Relaxed structures from a DFT study of interstitial N at the Σ5 (310)[001] symmetric tilt grain boundary in L12 Al3Sc

They can include metastable forms and reference structures, such as a clean host or a free molecule. Learned potentials proposed many of the starting structures, and made any amorphous part.

A periodic cell (Al132NSc44), relaxed in r2SCAN with the first 24 atoms held:
177
Lattice="8.1732 0 0 4.0866 12.923 0 0 0 29.1493" pbc="T T T"
Al 3.065 8.679 0.652
Al 7.152 8.679 0.652
Al 3.065 2.18 0.864
Al 7.152 2.18 0.864
Al 1.022 0.281 1.239
Al 5.108 0.281 1.239
Al 5.108 6.674 1.205
Al 9.195 6.674 1.205
Al 3.065 4.714 1.862
Al 7.152 4.714 1.862
Sc 7.152 11.267 1.947
Sc 11.238 11.267 1.947
Al 3.065 8.885 27.265
Al 7.152 8.885 27.265
Al 3.065 2.257 27.366
Al 7.152 2.257 27.366
Sc 5.108 10.694 28.375
Sc 9.195 10.694 28.375
Al 7.152 12.734 28.604
Al 11.238 12.734 28.604
Sc 5.108 3.984 28.725
Sc 9.195 3.984 28.725
Al 3.065 6.12 28.768
Al 7.152 6.12 28.768
Al 5.108 9.309 2.429
Al 9.194 9.308 2.429
Al 1.022 2.915 2.502
Al 5.109 2.914 2.501
Sc 3.065 7.35 3.213
Sc 7.152 7.35 3.212
Al 3.065 0.914 3.254
Al 7.153 0.915 3.255
Al 5.108 5.419 3.847
Al 9.194 5.42 3.848
Al 5.107 11.902 3.848
Al 9.194 11.903 3.848
Sc 3.066 3.505 4.533
Sc 7.151 3.506 4.534
Al 7.15 9.94 4.482
Al 11.238 9.94 4.482
Al 5.108 8.005 5.137
Al 9.194 8.002 5.138
Al 1.021 1.552 5.152
Al 5.108 1.551 5.153
Al 3.063 6.066 5.805
Al 7.152 6.066 5.805
Sc 7.149 12.529 5.787
Sc 11.238 12.529 5.786
Al 5.107 10.586 6.435
Al 9.194 10.582 6.431
Al 5.107 4.13 6.463
Al 9.194 4.131 6.463
Al 3.066 2.181 7.109
Al 7.148 2.181 7.109
Sc 3.066 8.641 7.088
Sc 7.147 8.641 7.088
Al 1.019 0.247 7.735
Al 5.106 0.243 7.739
Al 5.106 6.703 7.731
Al 9.193 6.701 7.729
Sc 3.064 4.759 8.407
Sc 7.147 4.759 8.408
Al 7.146 11.222 8.368
Al 11.239 11.223 8.368
Al 5.106 9.269 9.034
Al 9.192 9.268 9.02
Al 1.018 2.818 9.06
Al 5.105 2.821 9.064
Sc 3.062 0.865 9.681
Sc 7.149 0.866 9.681
Al 3.061 7.334 9.711
Al 7.149 7.334 9.711
Al 5.105 5.439 10.34
Al 9.191 5.428 10.335
Al 5.105 11.872 10.312
Al 9.192 11.867 10.308
Sc 7.16 9.918 10.915
Sc 11.224 9.919 10.915
Al 3.06 3.414 11.01
Al 7.15 3.413 11.009
Al 1.018 1.493 11.654
Al 5.106 1.489 11.653
Al 5.106 8.027 11.739
Al 9.193 7.999 11.665
Sc 3.067 6.008 12.33
Sc 7.145 6.009 12.328
Al 7.157 12.433 12.338
Al 11.226 12.434 12.336
Al 5.105 4.016 12.686
Al 9.191 4.026 12.694
Al 5.105 10.641 12.789
Al 9.191 10.53 12.852
Sc 3.063 2.208 13.793
Sc 7.146 2.208 13.795
Al 1.018 0.179 14.035
Al 5.105 0.153 14.048
Al 9.193 6.688 14.13
Sc 3.081 8.906 14.142
Sc 7.129 8.908 14.143
Al 5.106 6.741 14.187
N 9.191 9.43 14.527
Al 5.107 4.231 15.228
Al 9.198 4.204 15.241
Al 5.105 10.753 15.435
Al 9.193 10.957 15.592
Al 3.04 6.291 15.767
Al 7.173 6.29 15.767
Al 7.128 12.676 15.84
Al 11.26 12.678 15.842
Al 9.195 8.303 16.331
Al 5.105 8.229 16.424
Sc 1.022 1.677 16.538
Sc 5.107 1.688 16.538
Al 3.06 3.634 17.021
Al 7.155 3.633 17.019
Al 7.093 10.062 17.136
Al 11.291 10.063 17.138
Sc 5.107 5.593 17.774
Sc 9.194 5.602 17.769
Al 5.108 12.042 17.855
Al 9.195 12.093 17.922
Al 3.068 7.523 18.414
Al 7.146 7.524 18.412
Al 3.06 1.061 18.455
Al 7.157 1.061 18.454
Al 1.022 3.008 19.077
Al 5.109 3.008 19.077
Sc 5.106 9.429 19.132
Sc 9.193 9.443 19.052
Al 3.061 4.942 19.718
Al 7.154 4.942 19.719
Al 7.147 11.391 19.75
Al 11.241 11.39 19.75
Sc 1.022 0.414 20.392
Sc 5.109 0.42 20.4
Al 5.108 6.863 20.386
Al 9.194 6.876 20.374
Al 3.062 2.358 21.025
Al 7.153 2.359 21.024
Al 3.058 8.795 21.04
Al 7.158 8.796 21.039
Sc 5.108 4.294 21.686
Sc 9.195 4.296 21.686
Al 5.108 10.739 21.695
Al 9.194 10.733 21.683
Al 3.065 6.225 22.316
Al 7.151 6.225 22.317
Al 7.151 12.676 22.323
Al 11.239 12.676 22.323
Al 1.022 1.702 22.958
Al 5.108 1.704 22.96
Sc 5.109 8.155 22.996
Sc 9.195 8.153 22.997
Al 3.065 3.65 23.625
Al 7.152 3.65 23.625
Al 7.154 10.091 23.644
Al 11.238 10.09 23.645
Al 5.108 5.58 24.32
Al 9.195 5.58 24.319
Sc 5.109 12.042 24.255
Sc 9.195 12.044 24.256
Al 3.066 1.037 24.884
Al 7.153 1.037 24.884
Al 3.067 7.469 24.939
Al 7.152 7.469 24.939
Sc 1.022 2.978 25.493
Sc 5.108 2.979 25.494
Al 5.108 9.491 25.591
Al 9.195 9.493 25.592
Al 7.151 11.406 26.229
Al 11.238 11.406 26.229
Al 3.065 4.869 26.341
Al 7.152 4.869 26.341
Al 1.022 0.45 26.9
Al 5.108 0.451 26.899
Sc 5.108 6.904 26.945
Sc 9.195 6.905 26.942

A slab (Al132NSc44), relaxed in r2SCAN with the first 24 atoms held:
177
Lattice="8.1732 0 0 4.0866 12.923 0 0 0 42.1" pbc="T T F"
Al 3.065 2.261 19.645
Al 7.152 2.261 19.645
Al 3.065 8.894 19.55
Al 7.152 8.894 19.55
Sc 5.108 10.706 20.662
Sc 9.195 10.706 20.662
Al 7.152 12.741 20.888
Al 11.238 12.741 20.888
Sc 5.108 3.992 20.997
Sc 9.195 3.992 20.997
Al 3.065 6.126 21.046
Al 7.152 6.126 21.046
Al 3.065 8.679 22.084
Al 7.152 8.679 22.084
Al 3.065 2.187 22.296
Al 7.152 2.187 22.296
Al 5.108 6.667 22.637
Al 9.195 6.667 22.637
Al 1.022 0.276 22.675
Al 5.108 0.276 22.675
Al 3.065 4.716 23.289
Al 7.152 4.716 23.289
Sc 7.152 11.261 23.374
Sc 11.238 11.261 23.374
Al 5.108 6.75 6.494
Al 9.195 6.75 6.494
Sc 3.064 8.952 6.646
Sc 7.151 8.952 6.646
Al 5.104 4.301 7.476
Al 9.191 4.301 7.476
Al 5.11 10.807 7.56
Al 9.197 10.807 7.56
Al 7.152 12.477 8.048
Al 11.239 12.477 8.048
Al 3.066 6.316 8.169
Al 7.153 6.316 8.169
Sc 1.024 1.638 8.607
Sc 5.111 1.638 8.607
Al 5.105 8.257 8.774
Al 9.192 8.257 8.774
Al 3.063 3.64 9.277
Al 7.15 3.64 9.277
Al 7.153 10.037 9.412
Al 11.239 10.037 9.412
Al 5.109 11.981 10.047
Al 9.195 11.981 10.046
Sc 5.109 5.612 10.134
Sc 9.195 5.612 10.134
Al 3.066 1.012 10.6
Al 7.152 1.012 10.6
Al 3.066 7.519 10.752
Al 7.153 7.519 10.752
Al 1.024 2.969 11.285
Al 5.111 2.969 11.285
Sc 5.109 9.42 11.467
Sc 9.196 9.42 11.467
Al 3.066 4.885 12.008
Al 7.153 4.885 12.008
Al 7.153 11.374 11.992
Al 11.239 11.374 11.992
Sc 1.023 0.382 12.596
Sc 5.11 0.382 12.596
Al 5.11 6.838 12.707
Al 9.196 6.838 12.707
Al 3.066 2.324 13.254
Al 7.153 2.324 13.254
Al 3.065 8.787 13.364
Al 7.151 8.787 13.364
Sc 5.109 4.253 13.965
Sc 9.196 4.253 13.965
Al 5.11 10.739 13.974
Al 9.197 10.739 13.974
Al 3.066 6.196 14.622
Al 7.153 6.196 14.622
Al 7.153 12.67 14.571
Al 11.24 12.67 14.571
Al 1.022 1.68 15.209
Al 5.109 1.68 15.208
Sc 5.109 8.145 15.291
Sc 9.196 8.145 15.291
Al 3.066 3.627 15.896
Al 7.153 3.627 15.897
Al 7.153 10.089 15.929
Al 11.239 10.089 15.929
Sc 5.109 12.041 16.53
Sc 9.196 12.041 16.53
Al 5.109 5.564 16.607
Al 9.195 5.564 16.607
Al 3.065 1.031 17.149
Al 7.152 1.031 17.149
Al 3.065 7.459 17.227
Al 7.152 7.459 17.228
Sc 1.022 2.965 17.763
Sc 5.109 2.965 17.763
Al 5.109 9.494 17.878
Al 9.195 9.494 17.878
Al 7.153 11.413 18.508
Al 11.239 11.412 18.508
Al 3.066 4.864 18.62
Al 7.152 4.864 18.62
Al 1.022 0.453 19.177
Al 5.109 0.453 19.177
Sc 5.108 6.908 19.226
Sc 9.196 6.908 19.226
Al 1.022 2.923 23.929
Al 5.106 2.923 23.928
Al 5.108 9.307 23.866
Al 9.196 9.307 23.865
Sc 7.151 7.356 24.641
Al 3.064 0.915 24.685
Al 7.151 0.915 24.685
Sc 3.065 7.353 24.651
Al 5.111 5.43 25.286
Al 9.192 5.43 25.287
Al 5.11 11.901 25.281
Al 9.195 11.902 25.281
Al 7.152 9.944 25.921
Al 11.239 9.944 25.924
Sc 3.064 3.519 25.959
Sc 7.15 3.513 25.952
Al 1.021 1.563 26.582
Al 5.106 1.563 26.582
Al 5.109 8.011 26.581
Al 9.195 8.011 26.581
Al 7.151 6.077 27.238
Sc 7.152 12.537 27.224
Sc 11.239 12.54 27.216
Al 3.064 6.083 27.261
Al 5.107 4.143 27.898
Al 9.194 4.143 27.897
Al 5.106 10.596 27.875
Al 9.197 10.595 27.875
Al 3.065 2.206 28.535
Al 7.151 2.203 28.537
Sc 7.152 8.649 28.534
Sc 3.065 8.656 28.561
Al 1.022 0.272 29.166
Al 5.109 0.271 29.165
Al 5.122 6.724 29.197
Al 9.179 6.723 29.197
Sc 7.151 4.78 29.847
Al 7.152 11.243 29.831
Al 11.239 11.264 29.796
Sc 3.064 4.78 29.866
Al 1.018 2.84 30.488
Al 5.113 2.84 30.488
Al 5.129 9.306 30.47
Al 9.174 9.306 30.468
Sc 3.065 0.912 31.095
Sc 7.152 0.9 31.107
Al 7.153 7.358 31.145
Al 3.064 7.343 31.165
Al 5.13 5.384 31.808
Al 9.174 5.383 31.807
Al 5.128 11.919 31.753
Al 9.177 11.92 31.756
Sc 7.152 9.919 32.433
Sc 11.238 10.008 32.356
Al 3.063 3.433 32.454
Al 7.151 3.465 32.466
Al 1.019 1.515 33.107
Al 5.111 1.516 33.106
N 3.063 7.946 33.054
Al 5.024 8.086 33.246
Al 9.276 8.086 33.247
Sc 3.064 5.976 33.767
Sc 7.151 6.115 33.753
Al 7.152 12.496 33.831
Al 11.238 12.499 33.855
Al 5.148 4.071 34.289
Al 9.154 4.069 34.289
Al 5.121 10.768 34.282
Al 9.184 10.766 34.283
Sc 3.065 2.214 35.067
Sc 7.15 2.183 35.09
Al 1.029 0.234 35.594
Al 5.099 0.232 35.592

A slab (Al132NSc44), relaxed in r2SCAN with the first 24 atoms held:
177
Lattice="8.1732 0 0 4.0866 12.923 0 0 0 42.1" pbc="T T F"
Al 3.065 2.261 19.645
Al 7.152 2.261 19.645
Al 3.065 8.894 19.55
Al 7.152 8.894 19.55
Sc 5.108 10.706 20.662
Sc 9.195 10.706 20.662
Al 7.152 12.741 20.888
Al 11.238 12.741 20.888
Sc 5.108 3.992 20.997
Sc 9.195 3.992 20.997
Al 3.065 6.126 21.046
Al 7.152 6.126 21.046
Al 3.065 8.679 22.084
Al 7.152 8.679 22.084
Al 3.065 2.187 22.296
Al 7.152 2.187 22.296
Al 5.108 6.667 22.637
Al 9.195 6.667 22.637
Al 1.022 0.276 22.675
Al 5.108 0.276 22.675
Al 3.065 4.716 23.289
Al 7.152 4.716 23.289
Sc 7.152 11.261 23.374
Sc 11.238 11.261 23.374
Al 5.108 6.749 6.494
Al 9.195 6.749 6.494
Sc 3.064 8.952 6.645
Sc 7.151 8.952 6.645
Al 5.105 4.301 7.476
Al 9.191 4.301 7.476
Al 5.11 10.806 7.56
Al 9.197 10.806 7.56
Al 7.153 12.477 8.048
Al 11.239 12.477 8.048
Al 3.066 6.316 8.169
Al 7.153 6.316 8.169
Sc 1.024 1.638 8.607
Sc 5.111 1.638 8.607
Al 5.105 8.257 8.774
Al 9.192 8.256 8.774
Al 3.063 3.639 9.277
Al 7.15 3.639 9.277
Al 7.153 10.036 9.412
Al 11.239 10.036 9.412
Al 5.109 11.981 10.046
Al 9.196 11.981 10.046
Sc 5.109 5.611 10.134
Sc 9.195 5.611 10.134
Al 3.066 1.012 10.6
Al 7.152 1.012 10.6
Al 3.066 7.519 10.752
Al 7.153 7.519 10.752
Al 1.024 2.969 11.285
Al 5.111 2.969 11.285
Sc 5.109 9.42 11.467
Sc 9.196 9.42 11.467
Al 3.066 4.885 12.008
Al 7.153 4.885 12.008
Al 7.153 11.374 11.991
Al 11.239 11.374 11.991
Sc 1.023 0.382 12.596
Sc 5.109 0.382 12.596
Al 5.11 6.838 12.707
Al 9.196 6.838 12.707
Al 3.066 2.324 13.254
Al 7.153 2.324 13.254
Al 3.065 8.787 13.363
Al 7.151 8.787 13.364
Sc 5.11 4.253 13.965
Sc 9.196 4.253 13.965
Al 5.11 10.738 13.974
Al 9.197 10.738 13.974
Al 3.067 6.196 14.622
Al 7.153 6.196 14.622
Al 7.153 12.67 14.57
Al 11.24 12.67 14.57
Al 1.022 1.68 15.208
Al 5.109 1.68 15.208
Sc 5.109 8.145 15.291
Sc 9.196 8.145 15.291
Al 3.066 3.627 15.897
Al 7.153 3.627 15.897
Al 7.152 10.089 15.928
Al 11.239 10.089 15.929
Sc 5.109 12.041 16.53
Sc 9.196 12.041 16.53
Al 5.109 5.564 16.607
Al 9.196 5.564 16.607
Al 3.065 1.031 17.149
Al 7.152 1.031 17.149
Al 3.065 7.459 17.228
Al 7.152 7.459 17.228
Sc 1.022 2.965 17.763
Sc 5.109 2.965 17.763
Al 5.109 9.494 17.878
Al 9.196 9.494 17.878
Al 7.153 11.413 18.507
Al 11.239 11.413 18.507
Al 3.066 4.864 18.621
Al 7.153 4.864 18.621
Al 1.022 0.452 19.176
Al 5.109 0.452 19.176
Sc 5.108 6.908 19.226
Sc 9.196 6.908 19.226
Al 1.022 2.922 23.93
Al 5.106 2.921 23.93
Al 5.109 9.308 23.862
Al 9.196 9.308 23.863
Sc 3.065 7.354 24.646
Sc 7.151 7.353 24.644
Al 3.064 0.917 24.687
Al 7.151 0.915 24.683
Al 5.107 5.428 25.287
Al 9.195 5.428 25.286
Al 5.11 11.905 25.28
Al 9.194 11.905 25.279
Al 7.152 9.947 25.917
Al 11.239 9.948 25.916
Sc 3.063 3.514 25.966
Sc 7.15 3.516 25.955
Al 1.018 1.564 26.585
Al 5.11 1.564 26.585
Al 5.109 8.012 26.574
Al 9.194 8.012 26.574
Al 7.15 6.08 27.247
Sc 7.152 12.546 27.226
Sc 11.238 12.539 27.217
Al 3.064 6.079 27.255
Al 5.107 4.144 27.906
Al 9.195 4.143 27.906
Al 5.109 10.598 27.865
Al 9.193 10.598 27.864
Al 7.151 2.203 28.532
Sc 3.065 8.663 28.524
Sc 7.152 8.654 28.529
Al 3.064 2.211 28.559
Al 1.025 0.274 29.172
Al 5.106 0.275 29.172
Al 5.106 6.725 29.179
Al 9.197 6.725 29.18
Al 7.151 11.25 29.815
Al 11.239 11.248 29.809
Sc 3.064 4.789 29.892
Sc 7.151 4.785 29.854
Al 1.007 2.848 30.513
Al 5.123 2.848 30.514
Al 5.111 9.3 30.465
Al 9.192 9.3 30.465
Sc 3.065 0.906 31.141
Sc 7.152 0.899 31.096
Al 3.065 7.391 31.151
Al 7.151 7.367 31.183
Al 5.107 11.897 31.747
Al 9.198 11.897 31.748
Al 5.13 5.422 31.814
Al 9.174 5.421 31.814
Al 7.151 3.448 32.428
Sc 7.152 9.969 32.36
Sc 11.239 9.964 32.358
Al 3.063 3.453 32.474
Al 1 1.484 33.111
Al 5.131 1.484 33.111
Al 5.134 8.048 33.082
Al 9.168 8.048 33.079
Sc 3.064 6.124 33.736
Sc 7.152 6.003 33.778
Al 11.238 12.476 33.822
Al 7.152 12.416 33.877
Al 5.093 10.697 34.259
Al 9.211 10.697 34.259
N 3.065 4.097 34.38
Al 5.067 4.131 34.414
Al 9.235 4.131 34.417
Sc 3.065 2.099 35.087
Sc 7.15 2.228 35.073
Al 0.96 0.158 35.603
Al 5.167 0.157 35.603

A slab (Al132NSc44), relaxed in r2SCAN with the first 24 atoms held:
177
Lattice="8.1732 0 0 4.0866 12.923 0 0 0 42.1" pbc="T T F"
Al 3.065 2.261 19.645
Al 7.152 2.261 19.645
Al 3.065 8.894 19.55
Al 7.152 8.894 19.55
Sc 5.108 10.706 20.662
Sc 9.195 10.706 20.662
Al 7.152 12.741 20.888
Al 11.238 12.741 20.888
Sc 5.108 3.992 20.997
Sc 9.195 3.992 20.997
Al 3.065 6.126 21.046
Al 7.152 6.126 21.046
Al 3.065 8.679 22.084
Al 7.152 8.679 22.084
Al 3.065 2.187 22.296
Al 7.152 2.187 22.296
Al 5.108 6.667 22.637
Al 9.195 6.667 22.637
Al 1.022 0.276 22.675
Al 5.108 0.276 22.675
Al 3.065 4.716 23.289
Al 7.152 4.716 23.289
Sc 7.152 11.261 23.374
Sc 11.238 11.261 23.374
Al 5.143 6.701 6.479
Al 9.162 6.702 6.476
Sc 3.065 8.857 6.639
Sc 7.153 9.003 6.659
Al 5.125 4.276 7.488
Al 9.176 4.279 7.489
Al 5.05 10.772 7.547
Al 9.256 10.773 7.547
N 11.239 10.788 7.529
Al 7.153 12.41 7.978
Al 11.24 12.644 8.1
Al 3.066 6.295 8.167
Al 7.154 6.292 8.169
Sc 1.045 1.622 8.619
Sc 5.089 1.623 8.621
Al 5.134 8.207 8.774
Al 9.167 8.208 8.774
Al 3.063 3.631 9.288
Al 7.152 3.605 9.306
Al 7.155 10.038 9.416
Al 11.241 10.031 9.429
Sc 5.115 5.593 10.14
Sc 9.19 5.595 10.141
Al 5.125 12.001 10.054
Al 9.182 12 10.055
Al 3.066 1.012 10.613
Al 7.154 1.027 10.639
Al 3.067 7.505 10.719
Al 7.154 7.523 10.742
Al 1.022 2.962 11.303
Al 5.112 2.962 11.304
Sc 5.092 9.431 11.428
Sc 9.216 9.431 11.429
Al 3.066 4.882 12.013
Al 7.154 4.881 12.017
Al 7.154 11.362 11.993
Al 11.24 11.39 11.994
Sc 1.034 0.381 12.618
Sc 5.101 0.382 12.618
Al 5.109 6.843 12.701
Al 9.198 6.842 12.7
Al 3.066 2.325 13.265
Al 7.153 2.322 13.263
Al 3.065 8.794 13.346
Al 7.152 8.79 13.344
Sc 5.11 4.255 13.971
Sc 9.196 4.256 13.971
Al 5.111 10.732 13.969
Al 9.197 10.732 13.97
Al 3.066 6.198 14.622
Al 7.153 6.201 14.618
Al 7.153 12.665 14.578
Al 11.24 12.663 14.575
Al 1.024 1.68 15.216
Al 5.109 1.679 15.216
Sc 5.107 8.145 15.286
Sc 9.199 8.145 15.285
Al 3.066 3.63 15.902
Al 7.153 3.629 15.902
Al 7.153 10.086 15.921
Al 11.239 10.088 15.93
Sc 5.11 12.039 16.53
Sc 9.196 12.039 16.531
Al 5.108 5.567 16.608
Al 9.196 5.567 16.608
Al 3.065 1.03 17.154
Al 7.152 1.03 17.153
Al 3.066 7.46 17.226
Al 7.152 7.462 17.225
Sc 1.022 2.965 17.765
Sc 5.109 2.965 17.765
Al 5.109 9.493 17.876
Al 9.196 9.493 17.876
Al 7.153 11.411 18.508
Al 11.239 11.41 18.508
Al 3.066 4.867 18.62
Al 7.152 4.867 18.62
Al 1.022 0.452 19.178
Al 5.109 0.452 19.178
Sc 5.109 6.91 19.225
Sc 9.195 6.91 19.225
Al 1.021 2.923 23.929
Al 5.107 2.923 23.929
Al 5.109 9.308 23.863
Al 9.196 9.308 23.864
Sc 3.065 7.354 24.644
Sc 7.151 7.353 24.644
Al 3.064 0.916 24.686
Al 7.151 0.915 24.686
Al 5.108 5.429 25.287
Al 9.194 5.429 25.287
Al 5.109 11.904 25.281
Al 9.196 11.903 25.281
Al 7.152 9.945 25.919
Al 11.239 9.945 25.919
Sc 3.063 3.516 25.958
Sc 7.15 3.515 25.958
Al 1.021 1.564 26.587
Al 5.107 1.564 26.587
Al 5.108 8.012 26.576
Al 9.195 8.012 26.575
Al 3.064 6.079 27.248
Al 7.15 6.079 27.248
Sc 7.152 12.541 27.221
Sc 11.238 12.541 27.221
Al 5.107 4.146 27.903
Al 9.194 4.146 27.903
Al 5.108 10.597 27.869
Al 9.194 10.597 27.869
Al 3.064 2.208 28.544
Al 7.15 2.208 28.544
Sc 3.065 8.654 28.533
Sc 7.151 8.654 28.532
Al 1.022 0.277 29.169
Al 5.108 0.277 29.169
Al 5.108 6.727 29.18
Al 9.194 6.727 29.18
Al 7.152 11.25 29.812
Al 11.239 11.25 29.812
Sc 3.064 4.791 29.866
Sc 7.151 4.79 29.866
Al 1.022 2.849 30.499
Al 5.108 2.849 30.499
Al 5.108 9.301 30.47
Al 9.194 9.301 30.47
Sc 3.065 0.907 31.114
Sc 7.152 0.907 31.114
Al 3.064 7.376 31.181
Al 7.151 7.376 31.181
Al 5.109 11.906 31.743
Al 9.195 11.906 31.743
Al 5.108 5.421 31.834
Al 9.195 5.421 31.834
Sc 7.152 9.973 32.369
Sc 11.239 9.973 32.369
Al 3.064 3.471 32.478
Al 7.15 3.471 32.478
Al 1.022 1.52 33.117
Al 5.108 1.52 33.117
Al 5.107 8.034 33.09
Al 9.194 8.034 33.09
Sc 3.064 6.075 33.779
Sc 7.151 6.075 33.779
Al 7.152 12.476 33.857
Al 11.238 12.476 33.857
Al 5.108 4.102 34.297
Al 9.194 4.102 34.297
Al 5.11 10.725 34.255
Al 9.197 10.725 34.255
Sc 3.064 2.188 35.085
Sc 7.151 2.188 35.085
Al 1.02 0.212 35.593
Al 5.106 0.212 35.593
